Relaxed structures from a DFT study of the reaction Ge2H6(g) → GeH3* + GeH3* (dissociative adsorption) at the two atoms of one dimer (bare Ge and bare Ge) on otherwise H-covered Si0.5Ge0.5(001)-2×1, strained to the lattice of Si (−2.0%)

They can include metastable forms and reference structures, such as a clean host or a free molecule. Learned potentials proposed many of the starting structures, and made any amorphous part.

A slab (Ge57H46Si55), relaxed in r2SCAN+rVV10 with the first 64 atoms held:
158
Lattice="15.3748 0 0 0 15.3748 0 0 0 22.5" pbc="T T F"
H 1.922 0.803 6.033
H 5.766 0.766 6
H 9.609 0.803 6.033
H 13.453 0.766 6
H 1.922 3.04 6.033
H 9.609 3.04 6.033
H 5.766 3.078 6
H 13.453 3.078 6
H 1.922 4.647 6.033
H 5.766 4.647 6.033
H 9.609 4.61 6
H 13.453 4.61 6
H 1.922 6.884 6.033
H 5.766 6.884 6.033
H 9.609 6.921 6
H 13.453 6.921 6
H 1.922 8.453 6
H 5.766 8.453 6
H 9.609 8.453 6
H 13.453 8.491 6.033
H 13.453 10.728 6.033
H 1.922 10.765 6
H 5.766 10.765 6
H 9.609 10.765 6
H 1.922 12.335 6.033
H 5.766 12.335 6.033
H 9.609 12.297 6
H 13.453 12.335 6.033
H 1.922 14.571 6.033
H 5.766 14.571 6.033
H 9.609 14.609 6
H 13.453 14.571 6.033
Si 1.922 1.922 7.018
Ge 5.766 1.922 7.018
Si 9.609 1.922 7.018
Ge 13.453 1.922 7.018
Si 1.922 5.766 7.018
Si 5.766 5.766 7.018
Ge 9.609 5.766 7.018
Ge 13.453 5.766 7.018
Ge 1.922 9.609 7.018
Ge 5.766 9.609 7.018
Ge 9.609 9.609 7.018
Si 13.453 9.609 7.018
Si 1.922 13.453 7.018
Si 5.766 13.453 7.018
Ge 9.609 13.453 7.018
Si 13.453 13.453 7.018
Si 0 1.922 8.424
Ge 3.844 1.922 8.424
Si 7.687 1.922 8.424
Ge 11.531 1.922 8.424
Ge 0 5.766 8.424
Si 3.844 5.766 8.424
Ge 7.687 5.766 8.424
Ge 11.531 5.766 8.424
Ge 0 9.609 8.424
Si 3.844 9.609 8.424
Si 7.687 9.609 8.424
Si 11.531 9.609 8.424
Ge 0 13.453 8.424
Ge 3.844 13.453 8.424
Si 7.687 13.453 8.424
Si 11.531 13.453 8.424
Si 7.685 0.002 9.783
Si 15.345 0.028 9.809
Ge 7.654 3.818 9.834
Si 11.577 3.846 9.832
Ge 15.312 3.814 9.842
Si 3.861 3.868 9.787
Ge 3.843 7.69 9.816
Ge 7.69 7.714 9.843
Ge 11.556 7.718 9.848
Si 15.367 7.688 9.82
Ge 3.851 11.5 9.836
Si 7.692 11.528 9.78
Si 11.545 11.531 9.776
Si 15.359 11.528 9.821
Ge 3.845 0 9.869
Ge 11.565 15.344 9.858
Si 1.893 7.712 11.143
Si 1.889 11.507 11.143
Si 9.617 11.542 11.099
Si 9.577 15.364 11.145
Si 1.871 0.019 11.154
Ge 1.947 3.821 11.154
Ge 9.633 3.821 11.176
Si 9.617 7.731 11.192
Si 13.497 -0.001 11.285
Ge 5.717 3.836 11.302
Si 13.419 3.818 11.304
Ge 5.764 7.699 11.322
Ge 13.503 7.702 11.314
Ge 5.81 11.526 11.286
Ge 13.446 11.534 11.269
Ge 5.81 15.369 11.301
Si 1.928 1.897 12.512
Si 9.603 1.876 12.503
Ge 1.913 5.796 12.516
Si 1.906 9.61 12.48
Si 9.643 9.653 12.48
Ge 1.902 13.447 12.487
Si 9.592 13.442 12.45
Ge 9.663 5.806 12.56
Si 13.449 1.904 12.677
Si 13.479 9.625 12.737
Si 13.492 13.475 12.69
Ge 5.728 1.916 12.797
Ge 13.476 5.733 12.772
Ge 5.754 5.766 12.788
Ge 5.763 9.618 12.806
Ge 5.785 13.441 12.795
Ge 11.456 13.458 13.94
Ge 0.067 1.948 14
Si 3.684 1.9 14.045
Ge 11.455 1.922 13.994
Ge 11.464 9.528 14.036
Si 0.102 9.608 13.98
Si 3.681 9.605 14.013
Si 7.842 9.677 14.01
Si 0.069 13.419 14.009
Si 3.718 13.442 14.03
Si 7.85 13.425 14.019
Ge 7.81 1.877 14.068
Si 0.114 5.776 14.06
Ge 3.726 5.798 14.123
Ge 7.771 5.731 14.154
Ge 11.479 5.839 14.171
Ge 8.803 7.734 14.994
Si 0.642 11.511 15.235
Ge 3.085 3.804 15.344
Si 10.928 3.829 15.303
Si 0.652 3.865 15.29
Si 0.671 7.718 15.254
Si 3.074 7.753 15.306
Ge 3.083 11.525 15.284
Si 8.452 11.546 15.271
Ge 10.885 11.524 15.273
Ge 0.638 15.341 15.294
Ge 3.125 15.349 15.313
Si 8.414 15.303 15.29
Ge 10.844 15.355 15.303
Ge 8.503 3.785 15.399
Ge 11.166 7.741 15.761
H 0.099 7.758 16.632
H 0.075 11.492 16.615
H 7.867 11.535 16.643
H 11.493 3.728 16.681
H 0.072 3.831 16.664
H 3.603 7.818 16.7
H 3.642 11.503 16.713
H 11.457 11.588 16.697
H 7.847 15.278 16.67
H 11.449 15.32 16.713
H 0.057 15.356 16.715
H 3.687 15.351 16.742
H 3.648 3.762 16.772
H 7.924 3.77 16.821

A slab (Ge57H46Si55), relaxed in r2SCAN+rVV10 with the first 64 atoms held:
158
Lattice="15.3748 0 0 0 15.3748 0 0 0 22.5" pbc="T T F"
H 1.922 0.803 6.033
H 5.766 0.766 6
H 9.609 0.803 6.033
H 13.453 0.766 6
H 1.922 3.04 6.033
H 9.609 3.04 6.033
H 5.766 3.078 6
H 13.453 3.078 6
H 1.922 4.647 6.033
H 5.766 4.647 6.033
H 9.609 4.61 6
H 13.453 4.61 6
H 1.922 6.884 6.033
H 5.766 6.884 6.033
H 9.609 6.921 6
H 13.453 6.921 6
H 1.922 8.453 6
H 5.766 8.453 6
H 9.609 8.453 6
H 13.453 8.491 6.033
H 13.453 10.728 6.033
H 1.922 10.765 6
H 5.766 10.765 6
H 9.609 10.765 6
H 1.922 12.335 6.033
H 5.766 12.335 6.033
H 9.609 12.297 6
H 13.453 12.335 6.033
H 1.922 14.571 6.033
H 5.766 14.571 6.033
H 9.609 14.609 6
H 13.453 14.571 6.033
Si 1.922 1.922 7.018
Ge 5.766 1.922 7.018
Si 9.609 1.922 7.018
Ge 13.453 1.922 7.018
Si 1.922 5.766 7.018
Si 5.766 5.766 7.018
Ge 9.609 5.766 7.018
Ge 13.453 5.766 7.018
Ge 1.922 9.609 7.018
Ge 5.766 9.609 7.018
Ge 9.609 9.609 7.018
Si 13.453 9.609 7.018
Si 1.922 13.453 7.018
Si 5.766 13.453 7.018
Ge 9.609 13.453 7.018
Si 13.453 13.453 7.018
Si 0 1.922 8.424
Ge 3.844 1.922 8.424
Si 7.687 1.922 8.424
Ge 11.531 1.922 8.424
Ge 0 5.766 8.424
Si 3.844 5.766 8.424
Ge 7.687 5.766 8.424
Ge 11.531 5.766 8.424
Ge 0 9.609 8.424
Si 3.844 9.609 8.424
Si 7.687 9.609 8.424
Si 11.531 9.609 8.424
Ge 0 13.453 8.424
Ge 3.844 13.453 8.424
Si 7.687 13.453 8.424
Si 11.531 13.453 8.424
Si 7.68 0.001 9.782
Si 15.34 0.028 9.812
Ge 7.661 3.821 9.839
Si 11.585 3.843 9.827
Ge 15.324 3.813 9.84
Si 3.871 3.87 9.789
Ge 3.849 7.69 9.817
Ge 7.678 7.714 9.849
Ge 11.544 7.718 9.843
Si 15.373 7.688 9.818
Ge 3.856 11.498 9.839
Si 7.685 11.53 9.778
Si 11.537 11.531 9.778
Si 15.363 11.529 9.818
Ge 3.839 0 9.867
Ge 11.559 15.344 9.859
Si 1.896 7.713 11.142
Si 1.891 11.507 11.143
Si 9.607 11.542 11.099
Si 9.571 15.364 11.146
Si 1.867 0.019 11.154
Ge 1.955 3.822 11.155
Ge 9.654 3.819 11.175
Si 9.614 7.731 11.193
Si 13.427 3.806 11.294
Ge 5.723 3.85 11.313
Ge 5.754 7.697 11.343
Ge 13.494 7.706 11.295
Ge 5.812 11.514 11.296
Ge 13.447 11.544 11.259
Ge 5.802 15.369 11.296
Si 13.488 15.373 11.29
Si 1.925 1.897 12.513
Si 9.594 1.876 12.504
Ge 1.916 5.797 12.516
Si 1.907 9.61 12.48
Si 9.564 9.655 12.479
Ge 1.898 13.447 12.487
Si 9.579 13.441 12.45
Ge 9.588 5.804 12.559
Si 13.443 1.903 12.686
Ge 13.504 5.734 12.739
Si 13.499 9.627 12.712
Si 13.485 13.472 12.697
Ge 5.722 1.916 12.788
Ge 5.779 5.767 12.82
Ge 5.786 9.617 12.835
Ge 5.777 13.441 12.787
Ge 11.442 13.452 13.943
Ge 0.064 1.947 14.001
Si 3.683 1.902 14.044
Ge 11.442 1.906 13.999
Si 0.104 9.61 13.981
Si 3.684 9.602 14.011
Ge 11.464 9.639 13.964
Si 0.065 13.419 14.01
Si 3.714 13.44 14.029
Si 7.835 13.427 14.016
Ge 7.797 1.892 14.066
Ge 11.504 5.701 14.129
Si 0.118 5.775 14.062
Ge 3.73 5.803 14.123
Si 7.847 9.568 14.081
Ge 7.795 5.865 14.193
Ge 10.48 7.691 14.989
Si 0.641 11.513 15.236
Ge 3.084 3.809 15.343
Si 10.842 3.777 15.328
Si 0.651 3.861 15.292
Si 0.666 7.719 15.254
Si 3.068 7.754 15.307
Ge 3.082 11.521 15.282
Si 8.376 11.521 15.254
Ge 10.807 11.547 15.292
Ge 0.637 15.34 15.295
Ge 3.124 15.349 15.311
Si 8.393 15.311 15.285
Ge 10.824 15.345 15.308
Ge 8.416 3.835 15.381
Ge 8.124 7.792 15.754
H 0.085 7.758 16.629
H 0.068 11.49 16.614
H 7.833 11.553 16.644
H 11.453 3.727 16.687
H 0.065 3.833 16.663
H 3.588 7.82 16.704
H 3.636 11.504 16.713
H 11.434 11.552 16.693
H 7.83 15.284 16.666
H 11.433 15.313 16.717
H 0.053 15.356 16.715
H 3.683 15.35 16.741
H 3.641 3.76 16.772
H 7.891 3.763 16.823

A slab (Ge57H46Si55), relaxed in r2SCAN+rVV10 with the first 64 atoms held:
158
Lattice="15.3748 0 0 0 15.3748 0 0 0 27.5" pbc="T T F"
H 1.922 0.803 6.033
H 5.766 0.766 6
H 9.609 0.803 6.033
H 13.453 0.766 6
H 1.922 3.04 6.033
H 9.609 3.04 6.033
H 5.766 3.078 6
H 13.453 3.078 6
H 1.922 4.647 6.033
H 5.766 4.647 6.033
H 9.609 4.61 6
H 13.453 4.61 6
H 1.922 6.884 6.033
H 5.766 6.884 6.033
H 9.609 6.921 6
H 13.453 6.921 6
H 1.922 8.453 6
H 5.766 8.453 6
H 9.609 8.453 6
H 13.453 8.491 6.033
H 13.453 10.728 6.033
H 1.922 10.765 6
H 5.766 10.765 6
H 9.609 10.765 6
H 1.922 12.335 6.033
H 5.766 12.335 6.033
H 9.609 12.297 6
H 13.453 12.335 6.033
H 1.922 14.571 6.033
H 5.766 14.571 6.033
H 9.609 14.609 6
H 13.453 14.571 6.033
Si 1.922 1.922 7.018
Ge 5.766 1.922 7.018
Si 9.609 1.922 7.018
Ge 13.453 1.922 7.018
Si 1.922 5.766 7.018
Si 5.766 5.766 7.018
Ge 9.609 5.766 7.018
Ge 13.453 5.766 7.018
Ge 1.922 9.609 7.018
Ge 5.766 9.609 7.018
Ge 9.609 9.609 7.018
Si 13.453 9.609 7.018
Si 1.922 13.453 7.018
Si 5.766 13.453 7.018
Ge 9.609 13.453 7.018
Si 13.453 13.453 7.018
Si 0 1.922 8.424
Ge 3.844 1.922 8.424
Si 7.687 1.922 8.424
Ge 11.531 1.922 8.424
Ge 0 5.766 8.424
Si 3.844 5.766 8.424
Ge 7.687 5.766 8.424
Ge 11.531 5.766 8.424
Ge 0 9.609 8.424
Si 3.844 9.609 8.424
Si 7.687 9.609 8.424
Si 11.531 9.609 8.424
Ge 0 13.453 8.424
Ge 3.844 13.453 8.424
Si 7.687 13.453 8.424
Si 11.531 13.453 8.424
Si 7.68 0.001 9.782
Si 15.34 0.028 9.812
Ge 7.661 3.821 9.839
Si 11.585 3.843 9.827
Ge 15.324 3.813 9.84
Si 3.871 3.87 9.789
Ge 3.85 7.69 9.817
Ge 7.678 7.714 9.849
Ge 11.544 7.718 9.843
Si 15.373 7.688 9.818
Ge 3.856 11.498 9.839
Si 7.685 11.53 9.778
Si 11.537 11.531 9.778
Si 15.363 11.529 9.818
Ge 3.84 0 9.867
Ge 11.559 15.344 9.859
Si 1.896 7.713 11.142
Si 1.891 11.507 11.143
Si 9.607 11.541 11.099
Si 9.571 15.364 11.146
Si 1.867 0.019 11.153
Ge 1.955 3.822 11.155
Ge 9.654 3.819 11.175
Si 9.615 7.731 11.193
Si 13.488 -0.001 11.29
Si 13.426 3.806 11.294
Ge 5.723 3.851 11.313
Ge 5.755 7.697 11.343
Ge 13.494 7.706 11.295
Ge 5.812 11.514 11.296
Ge 13.447 11.544 11.258
Ge 5.802 15.369 11.297
Si 1.926 1.897 12.513
Si 9.594 1.876 12.504
Ge 1.916 5.797 12.516
Si 1.907 9.611 12.48
Si 9.564 9.654 12.48
Ge 1.899 13.447 12.486
Si 9.579 13.441 12.45
Ge 9.588 5.804 12.558
Si 13.443 1.903 12.685
Ge 13.503 5.734 12.739
Si 13.499 9.627 12.712
Si 13.485 13.473 12.697
Ge 5.723 1.916 12.788
Ge 5.779 5.767 12.82
Ge 5.786 9.617 12.835
Ge 5.777 13.442 12.787
Ge 11.442 13.453 13.943
Ge 0.064 1.947 14
Si 3.683 1.902 14.044
Ge 11.442 1.907 13.999
Si 0.104 9.61 13.981
Si 3.684 9.602 14.01
Ge 11.465 9.639 13.966
Si 0.065 13.419 14.01
Si 3.714 13.441 14.029
Si 7.835 13.427 14.016
Ge 7.797 1.893 14.066
Ge 11.502 5.702 14.127
Si 0.118 5.775 14.062
Ge 3.729 5.803 14.123
Si 7.847 9.568 14.082
Ge 7.796 5.865 14.193
Ge 10.48 7.691 14.992
Si 0.641 11.513 15.235
Ge 3.083 3.808 15.342
Si 10.844 3.778 15.327
Si 0.651 3.861 15.291
Si 0.665 7.719 15.254
Si 3.067 7.754 15.307
Ge 3.082 11.521 15.281
Si 8.376 11.522 15.254
Ge 10.807 11.547 15.293
Ge 0.637 15.341 15.295
Ge 3.125 15.349 15.311
Si 8.393 15.311 15.285
Ge 10.824 15.346 15.308
Ge 8.417 3.836 15.382
Ge 8.123 7.792 15.755
H 0.082 7.759 16.628
H 0.068 11.489 16.613
H 7.835 11.554 16.644
H 11.455 3.729 16.686
H 0.064 3.833 16.663
H 3.588 7.821 16.703
H 3.636 11.503 16.712
H 11.434 11.553 16.693
H 7.83 15.284 16.666
H 11.433 15.313 16.717
H 0.052 15.357 16.715
H 3.683 15.351 16.741
H 3.64 3.76 16.772
H 7.893 3.763 16.824

A slab (Ge59H52Si55), relaxed in r2SCAN+rVV10 with the first 64 atoms held:
166
Lattice="15.3748 0 0 0 15.3748 0 0 0 27.5" pbc="T T F"
H 1.922 0.803 6.033
H 5.766 0.766 6
H 9.609 0.803 6.033
H 13.453 0.766 6
H 1.922 3.04 6.033
H 9.609 3.04 6.033
H 5.766 3.078 6
H 13.453 3.078 6
H 1.922 4.647 6.033
H 5.766 4.647 6.033
H 9.609 4.61 6
H 13.453 4.61 6
H 1.922 6.884 6.033
H 5.766 6.884 6.033
H 9.609 6.921 6
H 13.453 6.921 6
H 1.922 8.453 6
H 5.766 8.453 6
H 9.609 8.453 6
H 13.453 8.491 6.033
H 13.453 10.728 6.033
H 1.922 10.765 6
H 5.766 10.765 6
H 9.609 10.765 6
H 1.922 12.335 6.033
H 5.766 12.335 6.033
H 9.609 12.297 6
H 13.453 12.335 6.033
H 1.922 14.571 6.033
H 5.766 14.571 6.033
H 9.609 14.609 6
H 13.453 14.571 6.033
Si 1.922 1.922 7.018
Ge 5.766 1.922 7.018
Si 9.609 1.922 7.018
Ge 13.453 1.922 7.018
Si 1.922 5.766 7.018
Si 5.766 5.766 7.018
Ge 9.609 5.766 7.018
Ge 13.453 5.766 7.018
Ge 1.922 9.609 7.018
Ge 5.766 9.609 7.018
Ge 9.609 9.609 7.018
Si 13.453 9.609 7.018
Si 1.922 13.453 7.018
Si 5.766 13.453 7.018
Ge 9.609 13.453 7.018
Si 13.453 13.453 7.018
Si 0 1.922 8.424
Ge 3.844 1.922 8.424
Si 7.687 1.922 8.424
Ge 11.531 1.922 8.424
Ge 0 5.766 8.424
Si 3.844 5.766 8.424
Ge 7.687 5.766 8.424
Ge 11.531 5.766 8.424
Ge 0 9.609 8.424
Si 3.844 9.609 8.424
Si 7.687 9.609 8.424
Si 11.531 9.609 8.424
Ge 0 13.453 8.424
Ge 3.844 13.453 8.424
Si 7.687 13.453 8.424
Si 11.531 13.453 8.424
Si 7.683 0.001 9.781
Si 15.34 0.028 9.812
Ge 7.664 3.819 9.837
Si 11.582 3.845 9.831
Ge 15.32 3.814 9.842
Si 3.871 3.869 9.788
Ge 3.849 7.69 9.817
Ge 7.681 7.713 9.847
Ge 11.546 7.718 9.844
Si 15.372 7.687 9.819
Ge 3.855 11.499 9.837
Si 7.685 11.531 9.776
Si 11.536 11.531 9.78
Si 15.361 11.529 9.819
Ge 3.842 -0.001 9.865
Ge 11.56 15.344 9.859
Si 1.895 7.71 11.144
Si 1.89 11.506 11.142
Si 9.604 11.541 11.1
Si 9.573 15.365 11.147
Si 1.869 0.016 11.151
Ge 1.954 3.821 11.153
Ge 9.65 3.825 11.182
Si 9.617 7.728 11.192
Si 13.489 0 11.292
Ge 5.725 3.848 11.305
Si 13.425 3.812 11.301
Ge 5.757 7.698 11.336
Ge 13.496 7.703 11.301
Ge 5.812 11.516 11.289
Ge 13.446 11.543 11.262
Ge 5.805 15.367 11.293
Si 1.931 1.893 12.508
Si 9.595 1.878 12.504
Ge 1.918 5.793 12.519
Si 1.908 9.609 12.48
Si 9.559 9.653 12.475
Ge 1.9 13.445 12.486
Si 9.58 13.442 12.451
Ge 9.597 5.807 12.565
Si 13.443 1.906 12.688
Si 13.497 9.625 12.717
Si 13.485 13.473 12.699
Ge 5.73 1.914 12.78
Ge 13.501 5.737 12.76
Ge 5.793 5.764 12.804
Ge 5.792 9.621 12.821
Ge 5.781 13.441 12.784
Ge 11.449 9.645 13.946
Ge 11.443 13.461 13.947
Ge 0.071 1.942 13.996
Si 3.693 1.895 14.034
Ge 11.442 1.916 14.001
Si 0.106 9.608 13.985
Si 3.695 9.605 13.999
Si 0.067 13.417 14.011
Si 3.718 13.438 14.026
Si 7.837 13.428 14.017
Ge 7.798 1.895 14.066
Ge 11.488 5.724 14.137
Si 0.125 5.767 14.077
Ge 3.747 5.797 14.107
Si 7.842 9.558 14.077
Ge 7.796 5.885 14.186
Ge 10.516 7.726 15.091
Si 0.704 7.717 15.244
Si 0.647 11.511 15.237
Si 8.375 11.516 15.246
Si 0.681 3.846 15.29
Ge 3.11 3.804 15.33
Si 10.835 3.79 15.326
Si 3.101 7.75 15.292
Ge 3.088 11.518 15.278
Ge 10.807 11.547 15.283
Ge 0.644 15.338 15.294
Ge 3.131 15.347 15.308
Si 8.392 15.313 15.285
Ge 10.822 15.354 15.31
Ge 8.408 3.847 15.371
Ge 8.09 7.798 15.768
H 0.164 7.768 16.637
H 0.077 11.488 16.617
H 7.837 11.548 16.638
H 11.432 3.721 16.692
H 0.124 3.788 16.672
H 13.65 5.492 16.732
H 3.614 7.818 16.692
H 3.643 11.499 16.71
H 11.432 11.538 16.688
H 7.829 15.286 16.666
H 11.431 15.318 16.719
H 0.06 15.358 16.715
H 3.691 15.35 16.737
H 3.665 3.756 16.761
H 7.885 3.769 16.815
H 11.215 8.018 16.866
H 13.351 9.262 16.877
Ge 12.518 8.309 17.722
Ge 13.463 6.137 18.096
H 14.798 6.243 18.816
H 12.481 5.323 18.926
H 11.972 9.019 18.956

A slab (Ge59H52Si55), relaxed in r2SCAN+rVV10 with the first 64 atoms held:
166
Lattice="15.3748 0 0 0 15.3748 0 0 0 27.5" pbc="T T F"
H 1.922 0.803 6.033
H 5.766 0.766 6
H 9.609 0.803 6.033
H 13.453 0.766 6
H 1.922 3.04 6.033
H 9.609 3.04 6.033
H 5.766 3.078 6
H 13.453 3.078 6
H 1.922 4.647 6.033
H 5.766 4.647 6.033
H 9.609 4.61 6
H 13.453 4.61 6
H 1.922 6.884 6.033
H 5.766 6.884 6.033
H 9.609 6.921 6
H 13.453 6.921 6
H 1.922 8.453 6
H 5.766 8.453 6
H 9.609 8.453 6
H 13.453 8.491 6.033
H 13.453 10.728 6.033
H 1.922 10.765 6
H 5.766 10.765 6
H 9.609 10.765 6
H 1.922 12.335 6.033
H 5.766 12.335 6.033
H 9.609 12.297 6
H 13.453 12.335 6.033
H 1.922 14.571 6.033
H 5.766 14.571 6.033
H 9.609 14.609 6
H 13.453 14.571 6.033
Si 1.922 1.922 7.018
Ge 5.766 1.922 7.018
Si 9.609 1.922 7.018
Ge 13.453 1.922 7.018
Si 1.922 5.766 7.018
Si 5.766 5.766 7.018
Ge 9.609 5.766 7.018
Ge 13.453 5.766 7.018
Ge 1.922 9.609 7.018
Ge 5.766 9.609 7.018
Ge 9.609 9.609 7.018
Si 13.453 9.609 7.018
Si 1.922 13.453 7.018
Si 5.766 13.453 7.018
Ge 9.609 13.453 7.018
Si 13.453 13.453 7.018
Si 0 1.922 8.424
Ge 3.844 1.922 8.424
Si 7.687 1.922 8.424
Ge 11.531 1.922 8.424
Ge 0 5.766 8.424
Si 3.844 5.766 8.424
Ge 7.687 5.766 8.424
Ge 11.531 5.766 8.424
Ge 0 9.609 8.424
Si 3.844 9.609 8.424
Si 7.687 9.609 8.424
Si 11.531 9.609 8.424
Ge 0 13.453 8.424
Ge 3.844 13.453 8.424
Si 7.687 13.453 8.424
Si 11.531 13.453 8.424
Si 7.682 0.001 9.782
Si 15.341 0.028 9.812
Ge 7.654 3.817 9.834
Si 11.579 3.844 9.829
Ge 15.321 3.814 9.84
Si 3.869 3.87 9.79
Si -0.001 7.688 9.817
Ge 3.851 7.69 9.818
Ge 7.679 7.715 9.847
Ge 11.544 7.718 9.843
Ge 3.859 11.498 9.839
Si 7.689 11.53 9.779
Si 11.536 11.53 9.78
Si 15.364 11.53 9.818
Ge 3.842 0 9.867
Ge 11.559 15.344 9.859
Si 1.896 7.714 11.143
Si 1.893 11.508 11.142
Si 9.608 11.534 11.107
Si 9.572 15.36 11.148
Si 1.869 0.022 11.153
Ge 1.952 3.825 11.156
Ge 9.64 3.813 11.17
Si 9.614 7.725 11.19
Si 13.489 0.001 11.29
Si 13.424 3.81 11.295
Ge 5.721 3.851 11.311
Ge 5.757 7.697 11.341
Ge 13.497 7.707 11.293
Ge 5.816 11.514 11.296
Ge 13.449 11.546 11.258
Ge 5.805 15.37 11.298
Si 1.926 1.899 12.513
Si 9.592 1.874 12.504
Ge 1.915 5.799 12.52
Ge 9.579 5.792 12.542
Si 1.912 9.612 12.481
Si 9.566 9.643 12.485
Ge 1.903 13.45 12.485
Si 9.582 13.438 12.454
Si 13.442 1.906 12.685
Ge 13.5 5.739 12.742
Si 13.504 9.628 12.71
Si 13.487 13.475 12.697
Ge 5.726 1.918 12.788
Ge 5.789 5.766 12.816
Ge 5.799 9.618 12.833
Ge 5.784 13.441 12.787
Ge 11.447 13.46 13.948
Ge 0.064 1.95 14.001
Si 3.685 1.904 14.042
Ge 11.441 1.915 13.997
Si 0.108 9.615 13.983
Si 3.696 9.606 14.005
Ge 11.467 9.645 13.953
Si 0.068 13.424 14.006
Si 3.72 13.444 14.027
Si 7.841 13.425 14.021
Ge 7.798 1.895 14.07
Ge 11.472 5.714 14.084
Si 0.115 5.778 14.068
Ge 3.737 5.801 14.116
Si 7.854 9.552 14.091
Ge 7.801 5.885 14.191
Ge 10.544 7.708 15.079
Si 0.688 7.724 15.249
Si 0.65 11.521 15.232
Ge 3.087 3.812 15.341
Si 10.846 3.796 15.314
Si 0.654 3.863 15.293
Si 3.087 7.756 15.299
Ge 3.09 11.523 15.278
Si 8.385 11.515 15.252
Ge 10.819 11.546 15.289
Ge 0.64 15.343 15.294
Si 8.395 15.312 15.286
Ge 3.127 15.352 15.31
Ge 10.825 15.355 15.308
Ge 8.418 3.847 15.373
Ge 8.125 7.79 15.782
H 0.131 7.77 16.636
H 0.081 11.504 16.612
H 7.849 11.549 16.646
H 11.461 3.747 16.673
H 0.07 3.833 16.667
H 3.601 7.823 16.699
H 11.537 8.024 16.7
H 3.641 11.505 16.711
H 11.448 11.541 16.693
H 7.836 15.284 16.67
H 11.436 15.322 16.717
H 0.055 15.355 16.715
H 3.685 15.353 16.74
H 3.642 3.764 16.772
H 7.9 3.77 16.819
H 13.293 6.282 16.889
Ge 12.396 7.179 17.73
H 14.18 9.852 18.083
H 11.372 6.348 18.49
Ge 13.544 8.846 19.028
H 14.613 8.163 19.869
H 12.533 9.536 19.931
